Relaxed surfaces of HgS2 (C2/c)

Miller indices refer to the conventional cell with roughly a = 7.7 Å, b = 4.3 Å, c = 9.2 Å, beta = 98.2°. A slab's termination, or an adsorbate's site, needn't be the most stable one. Unless it was free, the lattice is the bulk crystal's, which may come from another functional.

A (001) slab (8 Hg and 16 S atoms), relaxed in r2SCAN with the first 14 atoms held:
24
Lattice="4.2314 0 0 0 7.776 0 0 0 33.0853" pbc="T T F"
Hg 2.116 2.62 11.806
Hg 0 6.508 11.806
S 0.579 1.495 13.273
S 2.695 5.383 13.273
S 0.579 2.477 15.076
S 2.695 6.365 15.076
Hg 2.116 1.352 16.543
Hg 0 5.24 16.543
S 3.652 0.227 18.009
S 1.537 4.115 18.009
S 3.652 1.21 19.812
S 1.537 5.098 19.812
Hg 2.116 0.085 21.279
Hg 0 3.973 21.279
Hg 3.79 1.303 8.192
S 2.633 3.345 8.413
S 0.854 7.118 8.381
S 3.515 3.762 10.247
S 1.6 7.463 10.282
S 2.832 2.831 22.839
S 0.516 6.906 22.804
S 3.714 3.247 24.672
S 1.262 7.251 24.704
Hg 2.557 5.29 24.894
